Relaxed point defects in SrMgO2 (Pnma)

Each is one defect in a periodic cell, named by the atoms that it adds and removes. Nearby atoms may have rearranged, and its site needn't be the most stable one. Unless it was free, the lattice is the bulk crystal's, which may come from another functional.

O in place of one Sr atom (Mg24O49Sr23, charge -3, atomic moments summing to 0.9 μB), relaxed in r2SCAN:
96
Lattice="-5.8282 -10.0507 0 5.8282 -10.0507 0 -5.8282 0 11.3129" pbc="T T T"
O -5.568 -10.11 0.161
O 3.736 -9.114 0.396
O -1.427 -15.944 0.493
O -1.268 -12.634 0.503
O -1.316 -9.176 0.49
O -1.45 -5.844 0.508
O -1.512 -2.499 0.485
Sr 1.1 -16.134 1.449
Sr 1.1 -12.57 1.448
Sr -4.789 -12.229 1.415
Mg -1.891 -10.883 1.381
Mg -1.725 -14.254 1.522
Mg 4.203 -10.746 1.48
Sr 1.144 -9.211 1.45
Mg -1.759 -7.555 1.525
Sr 1.059 -5.805 1.478
Mg -1.771 -4.163 1.52
Mg -1.791 -17.596 1.558
O -3.235 -14.231 2.754
O 2.605 -10.867 2.776
O -3.163 -7.451 2.848
O 2.552 -7.495 2.819
O -3.257 -4.197 2.767
O -0.339 -14.265 2.917
O -3.166 -10.987 2.855
O -0.326 -10.877 2.873
O -0.323 -7.529 2.915
O -0.352 -4.172 2.897
O -0.429 -17.522 2.988
O -6.259 -10.952 3.053
Mg 1.155 -14.278 4.126
Mg -4.667 -14.179 4.104
Mg 1.16 -10.88 4.142
Mg -4.654 -10.837 4.094
Sr -1.837 -9.231 4.134
Mg -4.663 -7.601 4.071
Sr -1.82 -19.262 4.225
Sr -1.849 -15.903 4.207
Sr -1.79 -12.549 4.157
Mg 1.142 -7.524 4.191
Sr -1.817 -5.866 4.185
Sr -1.859 -2.506 4.165
O -4.372 -15.87 5.172
O 1.447 -12.578 5.172
O -4.366 -12.541 5.192
O -4.346 -9.212 5.193
O 1.465 -9.214 5.219
O -4.367 -5.89 5.179
O -1.438 -7.543 6.149
O -1.491 -4.213 6.139
O -1.442 -14.234 6.158
O -7.339 -10.88 6.212
O -1.465 -10.889 6.17
O -7.339 -7.543 6.207
Sr -3.976 -14.241 7.075
Mg -6.975 -12.591 7.142
Sr -4.026 -10.873 7.117
Sr -3.994 -7.546 7.112
Sr -3.983 -4.2 7.097
Mg -1.137 -12.562 7.174
Mg -7.021 -9.209 7.232
Mg -1.138 -9.211 7.175
Mg -6.967 -5.857 7.173
Mg -1.147 -5.877 7.176
Sr -3.992 -0.817 7.207
Sr -3.991 -17.631 7.266
O -5.469 -15.882 8.396
O -5.486 -12.59 8.375
O -5.489 -9.189 8.423
O -5.466 -5.834 8.393
O -2.545 -15.859 8.54
O -8.39 -12.673 8.486
O -2.594 -12.595 8.524
O 0.328 -9.272 8.478
O -2.601 -9.189 8.517
O -5.488 -2.485 8.478
O -8.443 -9.215 8.625
O -2.55 -5.896 8.571
Mg -4.032 -15.833 9.771
Mg -4.099 -12.574 9.772
Sr -1.288 -10.873 9.821
Mg -4.066 -5.876 9.794
Mg -3.979 -2.596 9.792
Sr -6.867 -14.259 9.858
Sr -6.949 -10.903 9.863
Mg -4.038 -9.166 9.86
Sr -0.981 -7.602 9.922
Sr -6.942 -7.541 9.885
Sr -6.879 -4.182 9.876
Mg -9.954 -9.315 10.212
O -4.317 -17.464 10.711
O -4.416 -10.909 10.744
O -4.38 -14.22 10.808
O -4.514 -7.482 10.809
O -4.402 -4.211 10.813
O -9.331 -11.114 10.88

O in place of one Mg atom (Mg23O49Sr24, charge -2), loosely relaxed in r2SCAN:
96
Lattice="-5.8282 -10.0507 0 5.8282 -10.0507 0 -5.8282 0 11.3129" pbc="T T T"
O -1.437 -9.243 0.44
O -1.22 -15.877 0.507
O -1.502 -12.607 0.492
O 4.421 -9.267 0.546
O -1.503 -5.872 0.487
O -1.433 -2.551 0.485
Sr 1.181 -9.292 1.186
Mg -1.834 -17.558 1.443
Sr -4.753 -12.58 1.449
Sr 1.083 -15.958 1.45
Mg -1.767 -14.271 1.513
Sr 1.027 -12.624 1.498
Mg -1.775 -10.908 1.47
Mg 4.071 -10.95 1.514
Sr -4.806 -9.23 1.462
Mg -1.773 -7.576 1.466
Sr 0.988 -5.867 1.519
Mg -1.803 -4.208 1.504
O -3.283 -14.265 2.747
O -3.27 -10.906 2.747
O 2.565 -10.92 2.746
O -3.267 -7.578 2.75
O 2.553 -7.563 2.78
O -3.28 -4.228 2.771
O -0.363 -17.609 2.904
O -0.383 -14.265 2.938
O -6.176 -10.935 2.918
O -0.364 -10.913 2.864
O -0.381 -7.554 2.878
O -0.378 -4.193 2.905
Sr -1.88 -19.276 4.115
Mg -4.703 -14.246 4.147
Mg 1.122 -10.896 4.109
Sr -1.855 -9.238 4.144
Mg 1.107 -7.586 4.12
Sr -1.879 -15.949 4.168
Mg 1.124 -14.278 4.155
Sr -1.856 -12.582 4.184
Mg -4.678 -10.915 4.178
Mg -4.686 -7.567 4.169
Sr -1.854 -5.897 4.177
Sr -1.879 -2.537 4.187
O -4.377 -15.932 5.137
O 1.462 -12.588 5.138
O -4.346 -12.592 5.176
O -4.326 -9.24 5.166
O 1.44 -9.244 5.163
O -4.355 -5.889 5.178
O -1.474 -14.259 6.14
O -7.365 -10.932 6.087
O -1.377 -10.926 6.077
O -7.367 -7.545 6.09
O -1.36 -7.539 6.072
O -1.465 -4.198 6.129
Sr -4.008 -17.605 7.096
Sr -3.964 -14.238 7.114
Mg -7.05 -9.244 7.081
Mg -1.063 -9.232 7.085
Mg -6.966 -5.892 7.138
Mg -1.137 -5.88 7.144
Sr -3.968 -4.223 7.11
Sr -3.989 -0.869 7.102
Mg -6.963 -12.571 7.157
Mg -1.136 -12.577 7.154
Sr -3.969 -10.809 7.295
Sr -3.981 -7.648 7.267
O -5.582 -9.22 8.265
O -5.476 -15.939 8.397
O -5.454 -12.62 8.4
O -2.459 -9.219 8.407
O 0.384 -9.244 8.386
O -5.477 -5.862 8.402
O -5.469 -2.53 8.396
O -2.564 -15.952 8.524
O -8.378 -12.573 8.543
O -8.428 -9.235 8.505
O -2.566 -5.84 8.528
O -2.55 -12.596 8.561
Sr -6.909 -7.608 9.749
Mg -4.056 -15.978 9.789
Mg -4.041 -12.645 9.833
Sr -6.71 -10.864 9.813
Sr -1.172 -10.842 9.816
Mg -9.884 -9.256 9.79
Sr -1.161 -7.598 9.803
Mg -4.054 -5.793 9.804
Sr -6.89 -4.215 9.849
Mg -4.048 -2.488 9.793
Sr -6.865 -14.248 9.853
O -4.354 -17.643 10.818
O -4.351 -14.322 10.815
O -10.253 -10.899 10.835
O -4.429 -4.148 10.813
O -4.775 -7.408 10.899
O -4.49 -11.158 10.963
O -3.342 -7.043 11.199

O in place of one Mg atom (Mg23O49Sr24, charge -4), relaxed in r2SCAN:
96
Lattice="-5.8282 -10.0507 0 5.8282 -10.0507 0 -5.8282 0 11.3129" pbc="T T T"
O -1.521 -9.259 0.394
O -2.289 -5.692 0.435
O -1.475 -12.553 0.501
O 4.588 -9.32 0.54
O -1.384 -2.55 0.496
O -1.117 -15.771 0.641
Sr 1.257 -9.021 0.756
Mg -1.758 -17.545 1.347
Mg -1.531 -7.385 1.258
Sr -4.685 -12.57 1.442
Sr -4.66 -9.187 1.421
Sr 1.225 -15.902 1.467
Sr 1.093 -12.528 1.477
Mg -1.712 -10.868 1.489
Mg 4.17 -10.937 1.528
Mg -1.805 -4.167 1.537
Mg -1.63 -14.176 1.587
Sr 1.352 -5.868 1.568
O 2.663 -10.913 2.744
O -3.158 -14.176 2.811
O -3.204 -10.89 2.76
O -3.13 -7.556 2.757
O 2.73 -7.533 2.832
O -0.25 -17.627 2.89
O -6.093 -10.953 2.93
O -0.324 -10.912 2.888
O -0.275 -7.466 2.85
O -0.294 -4.214 2.857
O -3.204 -4.134 2.861
O -0.28 -14.179 3
Sr -1.774 -19.261 4.078
Mg -4.629 -14.231 4.134
Mg 1.21 -10.852 4.055
Sr -1.739 -9.175 4.066
Mg -4.573 -7.562 4.135
Mg 1.218 -7.583 4.073
Sr -1.729 -15.94 4.156
Mg 1.211 -14.229 4.202
Sr -1.773 -12.54 4.22
Mg -4.598 -10.9 4.169
Sr -1.762 -5.897 4.159
Sr -1.808 -2.523 4.197
O -4.344 -15.924 5.117
O 1.464 -9.228 5.147
O -4.34 -12.583 5.188
O 1.497 -12.538 5.156
O -4.298 -9.23 5.175
O -4.343 -5.887 5.185
O -1.467 -14.28 6.141
O -7.362 -10.967 6.078
O -1.393 -10.977 6.119
O -7.389 -7.567 6.111
O -1.352 -7.553 6.08
O -1.477 -4.232 6.141
Sr -4.112 -17.62 7.098
Sr -4.034 -14.273 7.128
Mg -7.114 -9.293 7.065
Mg -1.146 -9.269 7.076
Mg -7.02 -5.905 7.146
Sr -4.079 -0.922 7.07
Mg -7.027 -12.608 7.167
Mg -1.191 -12.635 7.207
Mg -1.203 -5.908 7.185
Sr -4.017 -4.304 7.212
Sr -4.023 -10.838 7.293
Sr -4.034 -7.676 7.267
O -5.659 -9.25 8.285
O -5.519 -15.939 8.408
O -5.516 -12.613 8.371
O -8.545 -9.34 8.425
O -2.536 -9.269 8.394
O 0.303 -9.317 8.351
O -5.523 -5.96 8.395
O -5.52 -2.598 8.427
O -2.645 -15.942 8.489
O -8.429 -12.612 8.539
O -2.655 -5.915 8.538
O -2.609 -12.651 8.569
Sr -7.136 -7.683 9.618
Mg -9.981 -9.321 9.739
Mg -4.125 -12.663 9.793
Sr -6.807 -10.918 9.818
Sr -1.227 -10.901 9.828
Sr -1.214 -7.635 9.818
Mg -4.087 -2.546 9.788
Mg -4.05 -15.941 9.883
Sr -6.965 -14.332 9.92
Mg -4.184 -6.104 10.012
Sr -6.844 -4.391 9.966
O -4.424 -17.699 10.727
O -4.567 -14.253 10.786
O -10.247 -10.95 10.811
O -4.345 -4.196 10.828
O -4.484 -11.117 10.872
O -3.148 -7.301 11.199
O -5.748 -6.872 11.222

O in place of one Mg atom (Mg23O49Sr24, charge -1, atomic moments summing to 0.9 μB), loosely relaxed in r2SCAN:
96
Lattice="-5.8282 -10.0507 0 5.8282 -10.0507 0 -5.8282 0 11.3129" pbc="T T T"
O -1.447 -9.241 0.445
O -1.298 -15.891 0.505
O -1.498 -12.6 0.484
O 4.432 -9.268 0.537
O -1.462 -5.882 0.477
O -1.438 -2.552 0.482
Sr 1.124 -9.315 1.278
Mg -1.824 -17.587 1.456
Sr 1.055 -15.958 1.46
Mg -1.791 -14.259 1.51
Sr -4.772 -12.573 1.46
Sr 1.021 -12.636 1.51
Mg -1.793 -10.91 1.474
Mg 4.052 -10.948 1.513
Sr -4.805 -9.234 1.47
Mg -1.786 -7.574 1.472
Sr 0.994 -5.85 1.54
Mg -1.811 -4.213 1.497
O -3.284 -7.57 2.748
O -3.3 -14.257 2.753
O -3.284 -10.907 2.751
O 2.551 -10.919 2.754
O 2.532 -7.567 2.753
O -3.291 -4.236 2.764
O -0.38 -17.61 2.9
O -0.396 -14.27 2.928
O -6.192 -10.933 2.918
O -0.372 -10.908 2.866
O -0.385 -7.557 2.875
O -0.386 -4.202 2.9
Sr -1.886 -19.282 4.125
Mg 1.109 -10.903 4.125
Sr -1.874 -9.238 4.133
Mg 1.1 -7.585 4.125
Sr -1.892 -15.945 4.166
Mg 1.109 -14.281 4.155
Mg -4.72 -14.241 4.16
Sr -1.868 -12.58 4.185
Mg -4.697 -10.913 4.179
Mg -4.707 -7.564 4.166
Sr -1.868 -5.894 4.172
Sr -1.886 -2.537 4.185
O -4.382 -15.934 5.14
O 1.46 -12.592 5.144
O -4.35 -12.585 5.184
O -4.336 -9.235 5.168
O 1.429 -9.242 5.171
O -4.358 -5.89 5.181
O -1.468 -14.253 6.137
O -7.341 -10.921 6.095
O -1.395 -10.924 6.083
O -7.357 -7.541 6.095
O -1.387 -7.538 6.081
O -1.456 -4.192 6.12
Sr -3.987 -17.594 7.093
Sr -3.951 -14.233 7.115
Mg -7.026 -9.232 7.082
Mg -1.037 -9.234 7.053
Mg -6.95 -5.884 7.134
Mg -1.116 -5.869 7.136
Sr -3.953 -4.209 7.098
Sr -3.967 -0.873 7.108
Mg -6.943 -12.569 7.153
Mg -1.12 -12.575 7.155
Sr -3.961 -7.622 7.223
Sr -3.956 -10.827 7.264
O -5.55 -9.207 8.286
O -5.461 -15.936 8.395
O -5.438 -12.604 8.403
O -2.436 -9.211 8.416
O 0.377 -9.238 8.391
O -5.462 -5.868 8.406
O -5.452 -2.53 8.401
O -2.551 -15.941 8.529
O -8.363 -12.571 8.541
O -8.418 -9.234 8.505
O -2.547 -5.838 8.515
O -2.537 -12.585 8.564
Sr -6.941 -7.597 9.75
Mg -4.047 -15.967 9.792
Sr -6.86 -14.238 9.842
Mg -4.028 -12.644 9.837
Sr -6.716 -10.865 9.821
Sr -1.14 -10.86 9.835
Mg -9.875 -9.255 9.8
Sr -1.11 -7.578 9.807
Mg -4.032 -5.771 9.769
Sr -6.873 -4.207 9.84
Mg -4.028 -2.492 9.8
O -4.357 -17.634 10.816
O -4.359 -14.321 10.826
O -10.246 -10.9 10.835
O -4.403 -4.167 10.823
O -4.761 -7.463 10.889
O -4.477 -11.149 10.975
O -3.374 -7.158 11.101

O in place of one Mg atom (Mg23O49Sr24, charge -3, atomic moments summing to 0.9 μB), loosely relaxed in r2SCAN:
96
Lattice="-5.8282 -10.0507 0 5.8282 -10.0507 0 -5.8282 0 11.3129" pbc="T T T"
O -1.595 -9.275 0.425
O -1.046 -15.816 0.544
O -1.477 -12.598 0.497
O 4.426 -9.276 0.54
O -1.761 -5.824 0.521
O -1.406 -2.543 0.489
Sr 1.493 -9.145 0.864
Mg -1.728 -17.502 1.426
Sr 1.255 -15.938 1.434
Sr -4.692 -12.582 1.444
Sr -4.703 -9.222 1.442
Mg -1.66 -7.574 1.449
Sr 1.082 -12.571 1.489
Mg -1.721 -10.905 1.497
Mg 4.161 -10.948 1.53
Sr 1.103 -5.875 1.529
Mg -1.754 -4.173 1.54
Mg -1.654 -14.251 1.552
O 2.641 -10.916 2.73
O -3.192 -14.248 2.759
O -3.222 -10.916 2.763
O -3.178 -7.595 2.771
O 2.685 -7.532 2.809
O -3.214 -4.178 2.809
O -0.277 -17.609 2.888
O -6.108 -10.931 2.92
O -0.335 -10.939 2.888
O -0.31 -7.525 2.881
O -0.311 -4.176 2.903
O -0.302 -14.232 2.971
Sr -1.804 -19.266 4.091
Mg -4.628 -14.244 4.127
Mg 1.193 -10.867 4.057
Sr -1.767 -9.232 4.144
Mg 1.201 -7.596 4.075
Sr -1.786 -15.94 4.181
Mg 1.199 -14.257 4.17
Sr -1.784 -12.569 4.196
Mg -4.618 -10.912 4.176
Mg -4.613 -7.565 4.152
Sr -1.779 -5.899 4.168
Sr -1.822 -2.528 4.201
O -4.361 -15.934 5.121
O 1.487 -12.559 5.139
O 1.467 -9.24 5.148
O -4.326 -12.595 5.178
O -4.316 -9.235 5.179
O -4.333 -5.89 5.181
O -1.495 -14.269 6.141
O -7.385 -10.946 6.085
O -1.416 -10.941 6.107
O -7.39 -7.552 6.098
O -1.375 -7.545 6.091
O -1.497 -4.206 6.14
Sr -4.096 -17.617 7.075
Sr -4.042 -14.255 7.102
Mg -7.119 -9.262 7.081
Mg -1.158 -9.244 7.103
Sr -4.071 -0.891 7.076
Mg -7.034 -12.582 7.174
Mg -1.195 -12.599 7.17
Mg -7.03 -5.898 7.155
Mg -1.223 -5.887 7.162
Sr -4.039 -4.258 7.166
Sr -4.032 -10.815 7.3
Sr -4.079 -7.66 7.293
O -5.657 -9.25 8.274
O -5.554 -15.942 8.392
O -5.519 -12.626 8.392
O 0.303 -9.271 8.373
O -2.541 -9.228 8.437
O -5.541 -5.879 8.402
O -5.532 -2.547 8.399
O -2.659 -15.939 8.493
O -8.526 -9.283 8.458
O -2.651 -5.879 8.528
O -8.438 -12.579 8.551
O -2.602 -12.619 8.55
Sr -7.108 -7.626 9.738
Mg -4.137 -15.968 9.774
Mg -4.099 -12.672 9.791
Sr -6.766 -10.858 9.832
Sr -1.22 -10.872 9.826
Mg -9.963 -9.295 9.758
Sr -1.189 -7.6 9.809
Mg -4.12 -2.514 9.78
Sr -6.946 -14.276 9.869
Mg -4.135 -5.956 9.911
Sr -6.924 -4.264 9.886
O -4.378 -17.664 10.76
O -4.387 -14.307 10.791
O -10.306 -10.924 10.82
O -4.445 -4.165 10.812
O -4.474 -11.153 10.891
O -5.223 -7.273 10.998
O -3.087 -6.987 11.277

Sr in place of one O atom (Mg24O47Sr25, charge +2), loosely relaxed in r2SCAN:
96
Lattice="-5.8282 -10.0507 0 5.8282 -10.0507 0 -5.8282 0 11.3129" pbc="T T T"
O -1.341 -15.88 0.416
O 4.358 -9.302 0.382
O -1.341 -9.158 0.414
O -1.409 -2.533 0.435
O -1.486 -12.553 0.466
O -1.463 -5.862 0.563
Mg -1.852 -17.546 1.401
Sr 1.049 -15.9 1.448
Mg -1.76 -14.249 1.487
Sr -4.714 -12.575 1.46
Sr 1.044 -12.572 1.465
Mg 4.086 -10.959 1.503
Mg -1.753 -10.867 1.487
Sr -4.786 -9.222 1.465
Sr 1.08 -5.839 1.515
Mg -1.772 -4.161 1.518
Mg -1.704 -7.547 1.596
Sr 1.046 -9.219 1.679
O -3.262 -14.249 2.738
O -3.259 -10.873 2.698
O 2.556 -10.904 2.721
O -3.275 -7.556 2.691
O -3.284 -4.188 2.735
O -0.372 -17.616 2.801
O 2.564 -7.524 2.767
O -0.356 -14.236 2.873
O -6.161 -10.881 2.852
O -0.359 -10.891 2.885
O -0.335 -7.538 2.94
O -0.348 -4.174 2.879
Sr -1.882 -19.261 4.145
Mg 1.125 -14.261 4.122
Mg -4.693 -14.216 4.128
Mg -4.667 -10.882 4.107
Mg 1.132 -10.935 4.145
Mg -4.696 -7.56 4.068
Sr -1.834 -15.923 4.196
Sr -1.833 -12.577 4.165
Sr -1.841 -9.232 4.214
Mg 1.155 -7.502 4.171
Sr -1.857 -5.848 4.151
Sr -1.867 -2.515 4.161
O -4.332 -12.544 5.14
O -4.271 -9.209 5.085
O 1.411 -9.226 5.114
O -4.374 -5.903 5.136
O -4.403 -15.877 5.169
O 1.423 -12.599 5.156
O -7.482 -10.921 6.049
O -7.48 -7.555 6.102
O -1.534 -4.16 6.082
O -1.409 -14.331 6.192
O -1.464 -10.917 6.164
O -1.476 -7.558 6.162
Sr -3.904 -7.558 7.006
Sr -4.009 -0.864 7.044
Sr -4.064 -17.579 7.056
Sr -3.998 -14.199 7.064
Mg -1.146 -12.628 7.14
Mg -6.983 -12.535 7.108
Sr -3.948 -10.895 7.12
Mg -6.985 -9.258 7.071
Mg -1.195 -5.816 7.084
Sr -3.99 -4.196 7.051
Mg -1.184 -9.244 7.179
Mg -7.012 -5.998 7.236
O -5.575 -15.851 8.34
O -5.51 -12.548 8.406
O 0.321 -9.249 8.375
O -5.472 -2.633 8.393
O -2.712 -15.796 8.516
O -8.428 -12.596 8.5
O -2.623 -5.831 8.476
O -2.55 -12.563 8.563
O -8.375 -9.213 8.612
O -2.591 -9.211 8.653
O -5.615 -6.304 8.699
Mg -4.263 -15.697 9.705
Sr -0.898 -11.059 9.736
Mg -9.984 -9.289 9.731
Sr -1.018 -7.422 9.721
Sr -6.947 -14.208 9.801
Mg -4.078 -12.475 9.777
Sr -7.134 -11.041 9.815
Sr -5.421 -8.611 9.763
Mg -3.979 -5.9 9.847
Sr -6.882 -4.237 9.847
Mg -4.06 -2.608 9.769
Sr -7.876 -7.327 10.08
Mg -2.994 -9.344 10.552
O -4.375 -17.53 10.664
O -4.444 -14.135 10.821
O -10.18 -10.941 10.757
O -4.356 -10.727 10.809
O -4.385 -4.241 10.816
O -3.746 -7.556 11.023

Sr in place of one O atom (Mg24O47Sr25, charge -2), loosely relaxed in r2SCAN:
96
Lattice="-5.8282 -10.0507 0 5.8282 -10.0507 0 -5.8282 0 11.3129" pbc="T T T"
O -1.499 -15.889 0.407
O -1.497 -2.537 0.408
O -1.39 -12.574 0.463
O -1.395 -9.213 0.519
O 4.326 -9.213 0.475
O -1.391 -5.852 0.463
Sr 1.076 -15.889 1.426
Sr -4.752 -12.588 1.426
Sr 1.102 -12.553 1.427
Sr 1.07 -9.213 1.423
Sr 1.102 -5.874 1.427
Mg -1.778 -17.558 1.455
Mg -1.741 -14.25 1.479
Mg -1.742 -10.912 1.497
Mg 4.051 -10.918 1.455
Mg -1.742 -7.514 1.497
Mg -1.74 -4.176 1.48
Sr -4.787 -9.213 1.675
O -3.234 -14.347 2.675
O -3.233 -11.013 2.686
O 2.557 -10.856 2.728
O 2.557 -7.57 2.728
O -3.233 -7.414 2.686
O -3.234 -4.08 2.676
O -0.344 -17.475 2.776
O -6.172 -11 2.778
O -0.327 -10.905 2.849
O -0.326 -7.522 2.849
O -0.309 -14.242 2.872
O -0.309 -4.184 2.872
Sr -1.974 -19.264 4.124
Mg -4.604 -14.33 4.092
Mg 1.224 -14.148 4.092
Mg -4.62 -11.241 4.134
Mg 1.122 -10.873 4.114
Mg 1.121 -7.554 4.114
Mg -4.622 -7.186 4.133
Sr -1.84 -15.949 4.198
Sr -1.729 -12.605 4.187
Sr -1.852 -9.213 4.174
Sr -1.729 -5.822 4.187
Sr -1.84 -2.476 4.198
O -4.402 -15.971 5.147
O -3.939 -12.871 5.138
O 1.427 -12.507 5.147
O 1.369 -9.213 5.119
O -3.94 -5.557 5.138
Sr -5.523 -9.215 6.079
O -1.859 -17.733 6.25
O -1.379 -14.354 6.166
O -1.248 -10.969 6.209
O -7.686 -10.743 6.25
O -1.248 -7.458 6.208
O -1.38 -4.072 6.166
Sr -4.215 -17.586 7.107
Sr -3.91 -14.299 7.102
Mg -6.929 -12.404 7.141
Sr -3.737 -11.097 7.137
Sr 1.614 -10.891 7.107
Sr -3.738 -7.33 7.137
Mg -6.929 -6.022 7.141
Sr -3.911 -4.127 7.102
Mg -1.07 -12.689 7.164
Mg -1.21 -9.213 7.153
Mg -1.07 -5.737 7.163
Mg -7.511 -9.212 7.435
O -5.456 -15.878 8.437
O -5.44 -12.561 8.417
O -5.44 -5.865 8.417
O -5.455 -2.548 8.437
O -5.686 -9.213 8.479
O 0.249 -9.213 8.467
O -2.536 -15.968 8.578
O -2.498 -12.668 8.561
O -8.364 -12.509 8.578
O -2.599 -9.213 8.567
O -2.499 -5.758 8.561
O -8.569 -9.214 8.902
Mg -4.132 -9.213 9.738
Mg -4.047 -15.934 9.804
Sr -6.855 -14.196 9.808
Mg -4.022 -12.595 9.79
Sr -1.117 -10.911 9.838
Sr -1.117 -7.515 9.837
Mg -4.022 -5.832 9.791
Sr -6.855 -4.23 9.807
Mg -4.047 -2.492 9.804
Sr -6.914 -10.904 9.894
Sr -6.915 -7.522 9.894
Mg -10.091 -9.213 9.959
O -4.38 -14.247 10.811
O -4.36 -10.895 10.788
O -4.36 -7.532 10.789
O -4.38 -4.179 10.811
O -4.506 -17.548 10.881
O -10.334 -10.929 10.882

Sr in place of one O atom (Mg24O47Sr25, charge +3, atomic moments summing to 0.3 μB), loosely relaxed in r2SCAN:
96
Lattice="-5.8282 -10.0507 0 5.8282 -10.0507 0 -5.8282 0 11.3129" pbc="T T T"
O -1.355 -15.893 0.411
O 4.367 -9.281 0.389
O -1.324 -9.162 0.412
O -1.398 -2.524 0.422
O -1.516 -12.557 0.498
O -1.47 -5.858 0.578
Mg -1.831 -17.538 1.428
Sr 1.08 -15.898 1.448
Mg -1.757 -14.262 1.499
Sr -4.695 -12.572 1.456
Sr 1.05 -12.57 1.468
Mg 4.094 -10.96 1.502
Mg -1.751 -10.861 1.524
Sr -4.762 -9.22 1.457
Sr 1.075 -5.841 1.512
Mg -1.758 -4.149 1.52
Mg -1.709 -7.549 1.605
Sr 1.044 -9.212 1.671
O -3.259 -14.254 2.742
O -3.26 -10.856 2.72
O 2.565 -10.9 2.72
O -3.273 -7.571 2.711
O -3.273 -4.172 2.734
O -0.359 -17.616 2.802
O -6.152 -10.872 2.847
O 2.57 -7.524 2.768
O -0.346 -14.244 2.872
O -0.356 -10.886 2.904
O -0.339 -4.162 2.884
O -0.336 -7.543 2.951
Sr -1.875 -19.259 4.103
Mg 1.136 -14.253 4.119
Mg -4.684 -14.22 4.133
Mg -4.672 -10.877 4.115
Mg 1.147 -10.919 4.141
Mg -4.699 -7.56 4.079
Sr -1.848 -5.839 4.144
Sr -1.83 -15.918 4.196
Sr -1.832 -12.582 4.166
Sr -1.842 -9.227 4.227
Mg 1.163 -7.508 4.171
Sr -1.852 -2.51 4.164
O -4.326 -12.544 5.147
O -4.326 -9.208 5.144
O 1.438 -9.223 5.138
O -4.358 -5.894 5.133
O -4.396 -15.884 5.18
O 1.434 -12.585 5.157
O -7.442 -10.908 6.07
O -7.447 -7.556 6.1
O -1.521 -4.151 6.093
O -1.411 -14.334 6.185
O -1.478 -10.914 6.185
O -1.484 -7.549 6.179
Mg -7.089 -9.241 7.014
Sr -3.881 -7.508 6.971
Sr -3.985 -4.193 7.038
Sr -4.034 -0.88 7.039
Sr -4.085 -17.557 7.053
Sr -3.998 -14.194 7.066
Mg -1.156 -12.639 7.137
Mg -6.996 -12.533 7.12
Sr -3.914 -10.931 7.066
Mg -1.193 -5.805 7.093
Mg -1.196 -9.235 7.189
Mg -7.016 -5.989 7.226
O -5.572 -15.828 8.35
O -5.538 -12.419 8.422
O 0.328 -9.244 8.373
O -5.488 -2.638 8.385
O -2.707 -15.802 8.507
O -8.449 -12.616 8.494
O -2.633 -5.841 8.481
O -2.564 -12.557 8.552
O -8.29 -9.217 8.61
O -2.668 -9.201 8.64
O -5.625 -6.402 8.661
Mg -4.243 -15.705 9.712
Sr -0.895 -11.049 9.74
Mg -9.946 -9.276 9.711
Sr -5.393 -8.737 9.673
Sr -1.001 -7.428 9.724
Sr -6.958 -14.225 9.812
Mg -4.086 -12.457 9.777
Mg -4.019 -5.938 9.834
Mg -4.086 -2.64 9.756
Sr -7.235 -11.094 9.891
Sr -6.906 -4.224 9.856
Sr -7.794 -7.311 10.079
O -4.332 -17.536 10.647
Mg -3.004 -9.33 10.569
O -10.125 -10.943 10.72
O -4.464 -14.126 10.801
O -4.357 -10.728 10.809
O -4.419 -4.268 10.794
O -3.871 -7.59 11.012

Sr in place of one O atom (Mg24O47Sr25, charge -1, atomic moments summing to 0.4 μB), loosely relaxed in r2SCAN:
96
Lattice="-5.8282 -10.0507 0 5.8282 -10.0507 0 -5.8282 0 11.3129" pbc="T T T"
O -1.473 -15.895 0.445
O -1.473 -2.532 0.445
O -1.385 -12.574 0.454
O -1.386 -9.213 0.501
O 4.369 -9.213 0.534
O -1.385 -5.852 0.454
Sr 1.067 -15.875 1.417
Sr -4.761 -12.602 1.417
Sr 1.1 -12.552 1.429
Sr 1.074 -9.213 1.42
Sr 1.1 -5.874 1.429
Mg -1.762 -17.555 1.492
Mg -1.749 -14.238 1.487
Mg -1.733 -10.911 1.481
Mg 4.067 -10.922 1.492
Mg -1.733 -7.515 1.481
Mg -1.749 -4.188 1.487
Sr -4.777 -9.213 1.644
O -3.24 -14.326 2.701
O -3.226 -11.024 2.657
O 2.552 -10.87 2.737
O 2.552 -7.556 2.737
O -3.227 -7.402 2.656
O -3.24 -4.101 2.702
O -0.351 -17.479 2.866
O -0.324 -14.232 2.881
O -6.179 -10.998 2.866
O -0.333 -10.907 2.856
O -0.333 -7.519 2.856
O -0.324 -4.195 2.882
Sr -2.028 -19.264 4.11
Mg -4.629 -14.32 4.1
Mg 1.199 -14.158 4.1
Mg -4.578 -11.186 4.068
Mg 1.113 -10.889 4.125
Mg 1.113 -7.537 4.125
Mg -4.579 -7.241 4.068
Sr -1.853 -15.925 4.198
Sr -1.76 -12.596 4.183
Sr -1.804 -9.213 4.174
Sr -1.761 -5.83 4.183
Sr -1.853 -2.501 4.198
O -4.068 -12.794 5.138
O 1.388 -9.213 5.12
O -4.07 -5.634 5.138
O -4.383 -15.954 5.158
O 1.445 -12.523 5.158
Sr -5.496 -9.214 6.001
O -1.4 -14.339 6.155
O -1.267 -10.967 6.196
O -7.598 -10.772 6.21
O -7.597 -7.654 6.21
O -1.267 -7.459 6.196
O -1.402 -4.088 6.155
Sr -4.185 -17.585 7.121
Sr -3.933 -14.282 7.108
Sr -3.723 -11.079 7.143
Sr 1.643 -10.892 7.121
Sr -3.723 -7.348 7.143
Sr -3.933 -4.145 7.108
Mg -1.07 -12.678 7.168
Mg -6.959 -12.442 7.167
Mg -1.205 -9.213 7.163
Mg -6.959 -5.984 7.168
Mg -1.07 -5.749 7.168
Mg -7.463 -9.213 7.402
O -5.454 -15.878 8.437
O -5.449 -12.562 8.406
O -5.656 -9.213 8.41
O -5.448 -5.865 8.407
O -5.454 -2.548 8.437
O 0.263 -9.213 8.461
O -2.547 -15.963 8.574
O -2.501 -12.651 8.567
O -8.375 -12.514 8.574
O -2.574 -9.213 8.601
O -2.501 -5.775 8.566
O -8.565 -9.213 8.84
Mg -4.136 -9.213 9.728
Mg -4.048 -15.931 9.809
Sr -6.862 -14.208 9.823
Mg -4.034 -12.588 9.788
Mg -4.034 -5.839 9.788
Sr -6.862 -4.219 9.823
Mg -4.048 -2.495 9.809
Sr -6.908 -10.899 9.876
Sr -1.11 -10.904 9.858
Mg -10.067 -9.213 9.942
Sr -6.908 -7.527 9.876
Sr -1.11 -7.522 9.858
O -4.372 -14.242 10.814
O -4.375 -10.889 10.781
O -4.375 -7.537 10.781
O -4.372 -4.185 10.814
O -4.491 -17.554 10.88
O -10.319 -10.924 10.88
